Relaxed point defects in ZrTiN2 (R-3m)

Each is one defect in a periodic cell, named by the atoms that it adds and removes. Nearby atoms may have rearranged, and its site needn't be the most stable one. Unless it was free, the lattice is the bulk crystal's, which may come from another functional.

One interstitial He atom (HeN32Ti16Zr16), relaxed in r2SCAN with the lattice free:
65
Lattice="-6.2884 -3.6306 -5.0907 0 -7.2612 5.0907 -12.5768 -7.2612 5.0907" pbc="T T T"
N -4.702 -2.725 -3.751
He -6.281 -5.444 -1.904
N -10.992 -6.356 -1.369
N -7.954 -6.41 -1.329
Zr -12.569 -10.873 -0.008
Zr -14.127 -8.175 -0.008
Zr -11.011 -8.175 -0.008
Zr -7.855 -8.183 0.001
Zr -4.696 -2.711 0.001
Zr -6.281 -5.444 0.075
N -15.714 -12.697 1.339
N -12.569 -12.703 1.337
N -9.425 -12.697 1.339
N -14.142 -9.982 1.341
N -10.997 -9.982 1.341
N -7.86 -9.986 1.339
N -12.569 -7.259 1.341
N -9.427 -7.26 1.337
N -6.281 -7.261 1.338
N -3.135 -7.26 1.337
N -7.855 -4.535 1.338
N -4.707 -4.535 1.338
N -1.557 -4.54 1.339
Ti -14.156 -11.783 2.525
Ti -10.982 -11.783 2.525
Ti -17.14 -11.713 2.488
Ti -7.998 -11.713 2.488
Ti -15.708 -9.094 2.525
Ti -12.569 -9.074 2.508
Ti -9.43 -9.094 2.525
Ti -6.281 -9.048 2.531
Ti -7.833 -6.34 2.534
Ti -4.729 -6.34 2.534
Ti -6.281 -3.651 2.534
Ti -3.16 -3.642 2.531
N -14.146 -13.617 3.721
N -15.71 -10.888 3.728
N -12.569 -10.885 3.723
N -9.428 -10.888 3.728
N -14.137 -8.169 3.723
N -11.001 -8.169 3.723
N -7.847 -8.169 3.721
N -4.715 -8.169 3.721
N -6.281 -5.444 3.725
N -3.138 -5.438 3.721
N -17.184 -13.671 3.762
N -6.281 -10.773 3.762
Zr -17.283 -15.444 5.092
Zr -15.699 -12.699 5.092
Zr -12.569 -12.716 5.06
Zr -9.44 -12.699 5.092
Zr -14.152 -9.988 5.065
Zr -10.986 -9.988 5.065
Zr -7.865 -9.972 5.092
Zr -9.415 -7.254 5.06
Zr -3.146 -7.254 5.06
N -12.569 -9.074 6.315
N -11.004 -11.801 6.43
Ti -14.121 -13.607 7.616
Ti -11.017 -13.607 7.616
Ti -12.569 -11.058 7.579
Ti -9.402 -10.903 7.622
N -12.569 -12.709 8.818
N -9.424 -12.699 8.812
Zr -12.569 -14.508 10.156

One interstitial F atom (FN32Ti16Zr16), relaxed in r2SCAN with the lattice free:
65
Lattice="-6.3013 -3.6381 -5.1102 0 -7.2762 5.1102 -12.6027 -7.2762 5.1102" pbc="T T T"
N -6.332 -5.43 -3.743
N -7.88 -6.659 -1.429
Zr -11.036 -8.169 -0.025
Zr -7.88 -8.245 -0.001
Zr -6.246 -5.48 0.056
N -15.751 -12.724 1.34
N -12.612 -12.724 1.34
N -11.058 -9.978 1.328
N -4.701 -9.978 1.328
N -9.457 -7.26 1.34
N -6.303 -7.26 1.34
N -1.579 -4.569 1.328
N -4.733 -4.541 1.34
N -9.428 -12.707 1.367
N -14.181 -9.985 1.35
N -7.88 -10.026 1.367
N -3.146 -7.27 1.35
Ti -7.88 -11.813 2.289
Ti -12.605 -9.085 2.542
Ti -3.155 -9.085 2.542
Ti -1.579 -6.355 2.542
Ti -15.753 -14.544 2.569
Ti -12.61 -14.544 2.569
Ti -17.292 -11.794 2.569
Ti -14.181 -11.776 2.558
Ti -11.07 -11.794 2.569
Ti -9.491 -9.06 2.569
Ti -6.268 -9.06 2.569
Ti -7.88 -6.351 2.569
Ti -4.697 -6.374 2.558
Ti -3.157 -3.671 2.569
N -17.355 -13.619 3.747
N -11.008 -13.619 3.747
N -15.741 -10.908 3.731
N -12.622 -10.908 3.731
N -9.718 -10.752 3.681
N -6.042 -10.752 3.681
N -11.035 -8.159 3.731
N -7.88 -8.201 3.747
N -4.725 -8.159 3.731
N -3.165 -5.458 3.731
N -14.181 -13.63 3.752
N -6.303 -5.447 3.752
F -7.88 -11.813 4.258
Zr -14.181 -15.451 5.122
Zr -17.326 -15.446 5.085
Zr -15.758 -12.73 5.085
Zr -12.604 -12.73 5.085
Zr -14.181 -10.011 5.081
Zr -11.091 -9.959 5.109
Zr -4.669 -9.959 5.109
Zr -9.448 -7.263 5.085
Zr -6.312 -7.263 5.085
Zr -3.168 -7.257 5.081
Zr -9.514 -12.756 5.166
Zr -7.88 -9.926 5.166
N -11.027 -11.817 6.45
N -12.614 -14.546 6.46
N -7.88 -11.813 6.593
Ti -11.062 -13.65 7.668
Ti -12.603 -10.947 7.679
N -14.181 -15.451 8.834
N -12.595 -12.734 8.841
N -9.457 -12.723 8.862
Zr -12.591 -14.533 10.191

One interstitial Be atom (BeN32Ti16Zr16), relaxed in r2SCAN with the lattice free:
65
Lattice="-6.2837 -3.6279 -5.11 0 -7.2558 5.11 -12.5674 -7.2558 5.11" pbc="T T T"
N -6.282 -5.434 -3.679
Be -6.282 -5.434 -2.026
N -10.973 -6.34 -1.364
N -7.71 -6.258 -1.392
N -4.854 -6.258 -1.392
N -6.282 -3.785 -1.392
Zr -6.282 -10.861 -0.011
Zr -7.85 -8.16 0.01
Zr -4.714 -8.16 0.01
Zr -10.982 -8.148 -0.003
Zr -3.137 -5.429 0.01
Zr -1.582 -2.72 -0.011
Zr -6.282 -5.434 0.293
N -15.678 -12.681 1.346
N -9.454 -12.681 1.346
N -14.118 -9.958 1.342
N -11.013 -9.958 1.342
N -7.875 -9.947 1.346
N -4.689 -9.947 1.346
N -12.566 -7.269 1.342
N -1.577 -4.557 1.346
N -12.566 -12.685 1.358
N -9.428 -7.25 1.358
N -6.282 -7.284 1.414
N -3.136 -7.25 1.358
N -4.68 -4.509 1.414
Ti -14.115 -11.78 2.55
Ti -11.017 -11.78 2.55
Ti -16.998 -11.621 2.474
Ti -8.133 -11.621 2.474
Ti -9.438 -9.044 2.55
Ti -6.282 -9.019 2.534
Ti -10.987 -6.361 2.55
Ti -3.178 -3.641 2.534
Ti -12.566 -14.465 2.576
Ti -12.566 -9.062 2.565
Ti -7.887 -6.36 2.576
Ti -4.678 -6.36 2.576
N -14.159 -13.596 3.746
N -7.843 -8.174 3.746
N -4.722 -8.174 3.746
N -3.129 -5.415 3.746
N -12.566 -10.868 3.752
N -15.663 -10.85 3.755
N -9.469 -10.85 3.755
N -14.13 -8.159 3.752
N -11.002 -8.159 3.752
N -6.282 -5.434 3.781
Zr -14.149 -15.403 5.107
Zr -12.566 -12.705 5.07
Zr -9.427 -12.684 5.12
Zr -10.982 -9.976 5.099
Zr -7.859 -9.968 5.12
Zr -4.705 -9.968 5.12
Zr -6.282 -7.262 5.107
Zr -9.41 -7.24 5.07
Zr -3.154 -7.24 5.07
N -10.988 -11.812 6.456
N -7.885 -11.765 6.524
Ti -12.566 -11.199 7.584
Ti -9.387 -10.897 7.644
Ti -15.694 -16.3 7.66
Ti -14.145 -13.617 7.66
N -12.566 -12.742 8.865
N -9.435 -12.671 8.856

One interstitial C atom (CN32Ti16Zr16), relaxed in r2SCAN with the lattice free:
65
Lattice="-6.3099 -3.643 -5.0907 0 -7.286 5.0907 -12.6197 -7.286 5.0907" pbc="T T T"
N -6.294 -5.472 -3.695
Ti -12.635 -7.305 -2.53
Ti -9.462 -7.277 -2.548
Ti -7.745 -4.635 -2.481
N -7.864 -6.379 -1.338
N -6.294 -3.659 -1.338
Zr -15.772 -10.92 0.048
Zr -11.045 -8.161 -0.002
Zr -7.879 -8.161 -0.002
Zr -6.3 -5.469 0.048
Zr -4.758 -2.755 -0.002
Zr -4.711 -8.186 0.054
Zr -3.152 -5.486 0.054
Zr -9.462 -10.929 0.253
N -11.259 -9.892 1.273
N -7.665 -9.892 1.273
N -3.152 -2.075 1.273
N -15.772 -12.752 1.399
N -12.63 -12.758 1.395
N -14.205 -10.007 1.393
N -4.719 -10.007 1.393
N -9.462 -7.271 1.395
N -6.292 -7.283 1.393
N -3.152 -7.286 1.405
N -7.886 -4.553 1.399
N -4.725 -4.569 1.393
N -1.579 -4.569 1.393
N -9.462 -10.929 2.418
Ti -12.609 -9.112 2.543
Ti -6.315 -9.112 2.543
Ti -18.909 -14.591 2.56
Ti -15.772 -14.572 2.594
Ti -11.18 -11.921 2.61
Ti -17.324 -11.846 2.56
Ti -14.22 -11.846 2.56
Ti -3.152 -9.053 2.601
Ti -9.462 -8.946 2.609
Ti -7.877 -6.351 2.56
Ti -4.683 -6.403 2.601
Ti -1.622 -6.403 2.601
N -17.347 -13.663 3.778
N -14.197 -13.663 3.778
N -11.06 -13.665 3.752
N -15.772 -10.939 3.781
N -12.63 -10.945 3.752
C -9.462 -10.929 3.778
N -11.033 -8.178 3.752
N -7.892 -8.178 3.752
N -4.69 -8.174 3.825
N -1.614 -8.174 3.825
N -6.315 -5.46 3.781
N -3.152 -5.51 3.825
Zr -14.213 -15.472 5.145
Zr -12.625 -12.755 5.138
Zr -14.166 -10.041 5.088
Zr -12.583 -7.299 5.088
Zr -6.341 -7.299 5.088
Zr -9.462 -12.743 5.163
Zr -11.033 -10.022 5.163
Zr -7.891 -10.022 5.163
N -12.632 -14.569 6.484
N -11.038 -11.839 6.49
Ti -11.047 -13.637 7.651
N -12.609 -12.746 8.871
N -9.462 -12.748 8.869

One interstitial O atom (N32OTi16Zr16), relaxed in r2SCAN with the lattice free:
65
Lattice="-6.3051 -3.6402 -5.1018 0 -7.2805 5.1018 -12.6102 -7.2805 5.1018" pbc="T T T"
N -4.701 -2.715 -3.773
N -9.423 -5.441 -3.725
N -6.349 -5.441 -3.725
Ti -7.886 -4.554 -2.714
Ti -12.621 -7.288 -2.543
N -7.886 -6.709 -1.434
N -11.017 -6.362 -1.353
N -6.019 -3.476 -1.434
O -7.886 -4.554 -0.814
Zr -7.886 -8.258 0.017
Zr -14.191 -8.194 0.005
Zr -11.037 -8.192 -0.019
Zr -9.482 -5.476 0.013
Zr -6.289 -5.476 0.013
Zr -4.678 -2.702 0.017
N -15.75 -12.749 1.333
N -12.632 -12.749 1.333
N -14.191 -10.009 1.345
N -11.071 -9.995 1.329
N -12.619 -7.287 1.345
N -9.467 -7.267 1.333
N -6.305 -7.267 1.333
N -3.153 -7.287 1.345
N -4.746 -4.567 1.333
N -1.581 -4.592 1.329
N -7.886 -10.06 1.377
N -7.886 -4.554 1.545
Ti -15.767 -9.104 2.545
Ti -12.615 -9.104 2.545
Ti -15.761 -14.568 2.559
Ti -17.301 -11.8 2.561
Ti -14.191 -11.819 2.554
Ti -11.081 -11.8 2.561
Ti -9.514 -9.085 2.561
Ti -6.258 -9.085 2.561
Ti -11.052 -6.382 2.554
Ti -7.886 -6.367 2.559
Ti -4.72 -6.382 2.554
Ti -3.148 -3.699 2.561
N -17.364 -13.643 3.749
N -15.746 -10.925 3.73
N -12.636 -10.925 3.73
N -9.752 -10.757 3.667
N -14.191 -8.194 3.737
N -11.049 -8.175 3.73
N -7.886 -8.219 3.749
N -4.723 -8.175 3.73
N -3.168 -5.482 3.73
N -14.191 -13.651 3.755
N -9.465 -5.466 3.755
N -6.306 -5.466 3.755
Zr -17.344 -15.472 5.083
Zr -15.77 -12.745 5.083
Zr -12.612 -12.745 5.083
Zr -14.191 -10.032 5.085
Zr -11.094 -9.982 5.119
Zr -7.886 -9.991 5.115
Zr -12.599 -7.275 5.085
Zr -9.461 -7.286 5.083
Zr -6.311 -7.286 5.083
Zr -3.173 -7.275 5.085
N -11.026 -11.847 6.435
Ti -14.191 -13.655 7.647
Ti -12.623 -10.979 7.663
N -12.604 -12.763 8.832

One interstitial B atom (BN32Ti16Zr16), relaxed in r2SCAN with the lattice free:
65
Lattice="-6.2479 -3.6759 -5.1122 0 -7.2954 5.0722 -12.4958 -7.2954 5.0722" pbc="T T T"
N -6.247 -5.473 -3.618
Ti -4.577 -4.37 -2.563
B -6.247 -5.929 -2.204
N -7.547 -6.381 -1.527
N -4.947 -6.381 -1.527
N -10.893 -6.407 -1.415
Zr -10.908 -8.221 -0.056
Zr -15.629 -10.958 -0.046
Zr -9.36 -10.958 -0.046
Zr -12.495 -10.949 -0.046
Zr -7.8 -8.211 -0.027
Zr -4.694 -8.211 -0.027
Zr -9.36 -5.481 -0.033
Zr -3.134 -5.481 -0.033
Zr -6.247 -5.384 0.124
N -15.649 -12.765 1.321
N -12.495 -12.757 1.304
N -9.341 -12.765 1.321
N -14.053 -10.033 1.302
N -10.937 -10.033 1.302
N -7.817 -9.994 1.305
N -4.677 -9.994 1.305
N -12.495 -7.344 1.296
N -9.36 -7.316 1.317
N -6.247 -7.273 1.329
N -3.134 -7.316 1.317
N -4.661 -4.526 1.375
Ti -12.495 -14.585 2.506
Ti -14.074 -11.865 2.5
Ti -10.915 -11.865 2.5
Ti -7.916 -11.665 2.509
Ti -12.495 -9.142 2.526
Ti -9.38 -9.104 2.519
Ti -6.247 -9.094 2.511
Ti -3.114 -9.104 2.519
Ti -10.876 -6.486 2.513
Ti -7.828 -6.375 2.507
Ti -4.666 -6.375 2.507
Ti -3.169 -3.656 2.505
N -14.097 -13.702 3.657
N -12.495 -10.966 3.685
N -15.596 -10.918 3.704
N -9.394 -10.918 3.704
N -6.247 -10.853 3.722
N -14.056 -8.233 3.715
N -10.934 -8.233 3.715
N -7.804 -8.188 3.716
N -4.69 -8.188 3.716
N -6.247 -5.462 3.73
N -3.109 -5.478 3.705
Zr -12.495 -12.83 4.944
Zr -14.082 -15.517 5.017
Zr -14.077 -10.049 5.036
Zr -10.913 -10.049 5.036
Zr -7.82 -10.003 5.078
Zr -4.674 -10.003 5.078
Zr -12.495 -7.298 5.066
N -14.079 -11.945 6.353
N -10.91 -11.945 6.353
N -7.833 -11.821 6.447
Ti -12.495 -11.496 7.479
Ti -14.114 -13.782 7.585
Ti -9.325 -10.951 7.577
N -12.495 -12.908 8.807
N -9.385 -12.773 8.778
